Relaxed point defects in HgCd4S5 (R3m)

Each is one defect in a periodic cell, named by the atoms that it adds and removes. Nearby atoms may have rearranged, and its site needn't be the most stable one. Unless it was free, the lattice is the bulk crystal's, which may come from another functional.

One interstitial Cl atom (Cd28ClHg7S35, charge +1), loosely relaxed in r2SCAN+rVV10:
71
Lattice="-8.2884 -7.1779 0 2.0721 -10.7669 0 0 -2.3926 16.8995" pbc="T T T"
Hg -2.158 -10.712 0.002
Hg 1.93 -10.513 0.045
Hg -2.106 -3.469 0.019
Hg -3.778 -14.693 0.119
Hg -4.055 -7.156 0.068
Hg -0.242 -7.096 0.062
Hg -6.561 -9.937 0.48
S -2.012 -10.702 2.532
S 0.022 -7.122 2.548
S -2.056 -3.541 2.542
S -6.186 -17.911 2.555
S -4.137 -14.318 2.557
S -4.111 -7.11 2.589
S -6.175 -10.658 2.751
Cd -6.213 -15.525 3.389
Cd -4.041 -11.921 3.362
Cd 0.028 -11.924 3.403
Cd -2.044 -8.328 3.414
Cd -4.117 -4.72 3.434
Cd -0.014 -4.745 3.408
Cd -6.174 -8.213 3.539
S -6.215 -15.553 5.906
S -4.139 -11.974 5.888
S 0.003 -11.962 5.918
S -2.07 -8.381 5.924
S -4.129 -4.773 5.941
S -0.001 -4.815 5.915
S -6.213 -8.35 6.023
Cd -0.011 -2.427 6.728
Cd -4.138 -16.704 6.788
Cd -6.204 -13.166 6.751
Cd -2.069 -13.146 6.772
Cd -4.129 -9.597 6.759
Cd 0.006 -9.571 6.756
Cd -2.07 -5.997 6.774
S -0.018 -2.515 9.244
S -4.153 -16.778 9.304
S -6.218 -13.219 9.272
S -2.072 -13.2 9.295
S -4.142 -9.627 9.284
S -0.013 -9.616 9.28
S -2.088 -6.042 9.294
Cd -6.224 -18.057 9.964
Cd -4.14 -14.386 10.122
Cd -6.21 -10.829 10.087
Cd -2.074 -10.816 10.128
Cd -4.162 -7.239 10.097
Cd -0.005 -7.224 10.097
Cd -2.093 -3.658 10.126
S -6.243 -18.195 12.489
S -6.206 -10.85 12.62
S -0.021 -7.266 12.645
S -4.167 -7.247 12.637
S -4.207 -14.44 12.652
S -2.111 -10.864 12.664
S -2.102 -3.716 12.66
Cd -6.274 -15.804 13.171
Cd -0.036 -12.086 13.428
Cd -6.219 -8.462 13.436
Cd -2.105 -8.468 13.426
Cd 0.029 -4.868 13.409
Cd -2.132 -15.635 13.458
Cd -4.181 -12.055 13.519
S -6.236 -16.377 15.749
Cl -5.476 -14.447 15.947
S -0.123 -4.594 15.946
S -2.114 -15.504 16.003
S -0.111 -11.884 15.964
S -6.2 -8.545 15.977
S -2.131 -8.246 15.967
S -4.217 -11.898 16.068

One interstitial Cl atom (Cd64ClHg16S80, charge -1), relaxed in r2SCAN+rVV10:
161
Lattice="-16.5768 0 0 -8.2884 -14.3559 0 -8.2884 4.7853 16.8995" pbc="T T T"
Hg -16.593 -14.35 0.012
Hg -12.422 -14.349 0.012
Hg -18.659 -10.773 0.004
Hg -14.507 -10.773 0.011
Hg -10.353 -10.773 0.003
Hg -20.723 -7.194 0.012
Hg -16.583 -7.177 0.011
Hg -12.43 -7.177 0.011
Hg -8.29 -7.195 0.013
Hg -18.639 -3.582 0.012
Hg -14.508 -3.58 0.003
Hg -10.376 -3.583 0.012
Hg -6.219 -3.591 0.01
S -22.789 -10.61 2.44
S -16.713 -0.074 2.438
S -12.297 -0.077 2.437
S -18.624 -10.754 2.546
S -10.379 -10.753 2.546
S -14.505 -3.611 2.546
S -14.502 -10.761 2.556
S -20.699 -7.152 2.555
S -16.571 -7.179 2.556
S -12.435 -7.179 2.556
S -8.305 -7.154 2.555
S -18.659 -3.616 2.555
S -10.348 -3.618 2.554
S -6.215 -3.589 2.56
S -8.257 0.005 2.554
S -4.176 0.006 2.554
Cd -16.57 -11.966 3.384
Cd -12.434 -11.965 3.383
Cd -24.892 -11.945 3.384
Cd -20.688 -11.948 3.381
Cd -18.648 -8.37 3.383
Cd -14.504 -8.374 3.385
Cd -10.359 -8.369 3.383
Cd -22.79 -8.317 3.378
Cd -20.725 -4.782 3.393
Cd -16.581 -4.787 3.383
Cd -12.429 -4.786 3.383
Cd -8.283 -4.783 3.392
Cd -18.699 -1.224 3.377
Cd -14.509 -1.227 3.379
Cd -10.311 -1.225 3.376
Cd -6.217 -1.202 3.392
Cl -14.504 1.196 4.235
S -16.545 -11.962 5.915
S -12.461 -11.961 5.914
S -22.791 -8.369 5.923
S -18.633 -8.351 5.914
S -14.504 -8.374 5.919
S -10.375 -8.348 5.914
S -20.729 -4.781 5.926
S -16.592 -4.813 5.915
S -12.42 -4.811 5.915
S -8.28 -4.781 5.925
S -18.656 -1.198 5.922
S -10.357 -1.2 5.922
S -6.217 -1.206 5.925
S -25.003 -11.882 6.045
S -20.582 -11.887 6.044
S -14.51 -1.358 6.044
Cd -16.581 -9.574 6.743
Cd -12.427 -9.573 6.742
Cd -14.506 -5.977 6.743
Cd -24.885 -9.521 6.796
Cd -20.7 -9.528 6.794
Cd -22.793 -5.988 6.756
Cd -18.66 -5.979 6.755
Cd -10.352 -5.975 6.755
Cd -20.718 -2.391 6.757
Cd -16.614 -2.437 6.796
Cd -12.405 -2.433 6.793
Cd -8.295 -2.391 6.756
Cd -18.701 1.19 6.795
Cd -14.507 1.191 6.805
Cd -10.307 1.188 6.795
Cd -6.215 1.184 6.755
S -16.582 -9.573 9.279
S -12.428 -9.573 9.278
S -24.863 -9.544 9.333
S -20.723 -9.546 9.332
S -22.793 -5.972 9.289
S -18.653 -5.98 9.289
S -14.505 -5.976 9.279
S -10.357 -5.978 9.289
S -20.73 -2.398 9.289
S -16.602 -2.404 9.334
S -12.411 -2.403 9.331
S -8.28 -2.398 9.289
S -18.669 1.182 9.333
S -14.505 1.196 9.334
S -10.339 1.18 9.333
S -6.215 1.192 9.29
Cd -26.932 -10.77 10.119
Cd -22.794 -10.759 10.137
Cd -18.655 -10.772 10.119
Cd -14.505 -10.767 10.108
Cd -24.861 -7.157 10.141
Cd -20.726 -7.159 10.14
Cd -16.577 -7.179 10.108
Cd -12.434 -7.179 10.107
Cd -22.794 -3.59 10.136
Cd -18.671 -3.597 10.142
Cd -14.506 -3.583 10.119
Cd -10.342 -3.595 10.14
Cd -20.736 -0.015 10.141
Cd -16.584 -0.005 10.137
Cd -12.426 -0.005 10.137
Cd -8.272 -0.015 10.141
S -14.505 -10.766 12.638
S -16.578 -7.177 12.638
S -12.433 -7.177 12.638
S -26.936 -10.767 12.656
S -18.65 -10.767 12.656
S -24.854 -7.163 12.667
S -20.734 -7.164 12.667
S -26.92 -3.585 12.666
S -22.793 -3.588 12.667
S -18.666 -3.586 12.668
S -14.505 -3.587 12.656
S -24.859 -0.016 12.668
S -20.726 -0.017 12.667
S -16.575 0.001 12.677
S -12.434 0.001 12.677
S -14.505 3.588 12.676
Cd -26.933 -8.368 13.465
Cd -22.794 -8.377 13.504
Cd -18.656 -8.368 13.465
Cd -14.506 -8.374 13.477
Cd -24.861 -4.782 13.514
Cd -20.727 -4.783 13.514
Cd -16.585 -4.783 13.467
Cd -12.425 -4.784 13.466
Cd -22.793 -1.203 13.514
Cd -18.648 -1.196 13.505
Cd -14.505 -1.201 13.506
Cd -10.362 -1.196 13.504
Cd -20.724 2.384 13.465
Cd -16.581 2.394 13.506
Cd -12.43 2.394 13.506
Cd -8.287 2.384 13.465
S -31.081 -8.373 15.995
S -26.917 -8.359 15.982
S -22.794 -8.376 16.031
S -18.67 -8.358 15.982
S -28.986 -4.774 15.982
S -24.861 -4.782 16.038
S -20.724 -4.783 16.039
S -16.597 -4.775 15.983
S -26.939 -1.193 16.031
S -22.793 -1.199 16.039
S -18.645 -1.194 16.032
S -14.504 -1.199 16.037
S -24.863 2.37 15.982
S -20.724 2.368 15.982
S -16.58 2.395 16.036
S -12.43 2.395 16.036
Hg -28.996 -9.581 16.853
Hg -16.595 -9.58 16.853
Hg -14.504 -5.966 16.856

One interstitial Cl atom (Cd64ClHg16S80, atomic moments summing to 0.7 μB), relaxed in r2SCAN+rVV10:
161
Lattice="-16.5768 0 0 -8.2884 -14.3559 0 -8.2884 4.7853 16.8995" pbc="T T T"
Hg -14.436 -10.787 0.005
Hg -10.376 -10.81 0.022
Hg -12.429 -7.181 0.002
Hg -16.576 -7.125 0.004
Hg -8.259 -7.121 0.007
Hg -4.141 -7.117 0.008
Hg -14.558 -3.626 0.005
Hg -10.296 -3.621 0.004
Hg -6.216 -3.56 0.005
Hg -2.091 -3.578 0.008
Hg -8.294 0.006 0.026
Hg -4.183 -0.001 0.001
Hg -0.083 -0.029 0.009
Cl -20.808 -11.919 0.702
S -14.474 -10.757 2.541
S -16.561 -7.162 2.541
S -12.428 -7.174 2.541
S -8.297 -7.154 2.544
S -14.51 -3.606 2.542
S -10.345 -3.61 2.54
S -6.204 -3.586 2.547
S -4.135 0 2.544
S -10.38 -10.758 2.553
S -18.54 -10.727 2.606
S -20.708 -7.162 2.552
S -18.647 -3.582 2.551
S -12.422 -0.119 2.607
S -16.58 -0.009 2.553
S -8.264 -0.007 2.569
S -22.909 -10.689 2.662
Cd -24.91 -11.978 3.408
Cd -20.728 -11.969 3.362
Cd -16.527 -11.968 3.403
Cd -12.432 -11.973 3.38
Cd -18.629 -8.358 3.392
Cd -14.499 -8.369 3.362
Cd -10.358 -8.365 3.365
Cd -22.798 -8.313 3.415
Cd -20.714 -4.782 3.376
Cd -16.582 -4.782 3.378
Cd -12.431 -4.783 3.36
Cd -8.273 -4.774 3.379
Cd -18.645 -1.194 3.379
Cd -14.513 -1.222 3.406
Cd -10.332 -1.226 3.398
Cd -6.199 -1.2 3.376
S -24.873 -11.972 5.943
S -20.713 -11.962 5.905
S -16.554 -11.973 5.937
S -12.425 -11.961 5.912
S -22.787 -8.352 5.948
S -18.649 -8.354 5.929
S -14.503 -8.375 5.895
S -10.351 -8.373 5.898
S -20.723 -4.776 5.909
S -16.574 -4.783 5.911
S -12.426 -4.778 5.895
S -8.282 -4.783 5.912
S -18.651 -1.191 5.911
S -14.521 -1.199 5.94
S -10.337 -1.202 5.935
S -6.197 -1.202 5.908
Cd -24.858 -9.572 6.736
Cd -20.717 -9.572 6.744
Cd -16.581 -9.572 6.724
Cd -12.427 -9.564 6.724
Cd -18.654 -5.963 6.744
Cd -14.495 -5.982 6.722
Cd -10.36 -5.981 6.724
Cd -20.71 -2.393 6.748
Cd -12.428 -2.382 6.726
Cd -8.265 -2.394 6.746
Cd -14.496 1.2 6.746
Cd -10.355 1.197 6.743
Cd -6.197 1.182 6.745
Cd -22.789 -5.963 6.762
Cd -16.593 -2.396 6.752
Cd -18.655 1.192 6.762
S -24.855 -9.57 9.267
S -20.717 -9.573 9.279
S -16.581 -9.571 9.255
S -12.425 -9.564 9.253
S -22.791 -5.973 9.287
S -18.667 -5.965 9.272
S -14.494 -5.982 9.25
S -10.359 -5.984 9.253
S -20.708 -2.394 9.278
S -16.592 -2.381 9.278
S -12.428 -2.381 9.257
S -8.261 -2.384 9.271
S -18.646 1.199 9.287
S -14.495 1.202 9.281
S -10.359 1.201 9.278
S -6.204 1.177 9.271
Cd -14.503 -10.775 10.049
Cd -16.585 -7.168 10.049
Cd -10.348 -3.581 10.05
Cd -26.932 -10.758 10.094
Cd -22.79 -10.764 10.118
Cd -18.645 -10.765 10.114
Cd -24.868 -7.179 10.092
Cd -20.726 -7.185 10.11
Cd -12.426 -7.178 10.108
Cd -22.778 -3.583 10.116
Cd -18.647 -3.586 10.135
Cd -14.509 -3.582 10.056
Cd -20.711 -0.008 10.116
Cd -16.568 0.01 10.112
Cd -12.428 0.001 10.116
Cd -8.29 0.005 10.109
S -26.928 -10.754 12.619
S -22.788 -10.763 12.646
S -18.645 -10.766 12.644
S -24.864 -7.178 12.618
S -20.73 -7.176 12.637
S -16.604 -7.171 12.58
S -12.436 -7.169 12.632
S -22.769 -3.581 12.641
S -14.516 -3.559 12.584
S -10.322 -3.564 12.573
S -20.709 -0.012 12.639
S -16.573 0.014 12.64
S -12.423 0.004 12.646
S -8.281 0.002 12.636
S -6.217 3.561 12.579
S -18.638 -3.588 12.662
Cd -14.533 -8.393 13.384
Cd -24.858 -4.784 13.418
Cd -16.55 -4.795 13.425
Cd -12.421 -4.74 13.377
Cd -20.715 2.398 13.411
Cd -26.94 -8.362 13.49
Cd -22.802 -8.369 13.472
Cd -18.652 -8.369 13.459
Cd -20.714 -4.791 13.47
Cd -22.791 -1.191 13.463
Cd -18.635 -1.191 13.471
Cd -14.502 -1.189 13.467
Cd -10.351 -1.2 13.469
Cd -16.582 2.403 13.472
Cd -12.43 2.395 13.476
Cd -8.28 2.394 13.468
S -31.242 -8.482 15.877
S -28.935 -4.593 15.864
S -26.871 -8.42 15.988
S -22.798 -8.368 16
S -18.697 -8.377 15.989
S -20.678 -4.774 15.997
S -16.583 -4.766 15.99
S -24.748 -4.725 15.96
S -26.911 -1.158 15.997
S -22.768 -1.21 15.991
S -18.638 -1.22 15.999
S -14.502 -1.149 15.996
S -20.712 2.258 15.954
S -24.877 2.372 15.997
S -16.562 2.404 16.001
S -12.429 2.405 16.006
Hg -14.568 -5.89 16.832
Hg -26.774 -5.858 16.861
Hg -20.84 4.566 16.852
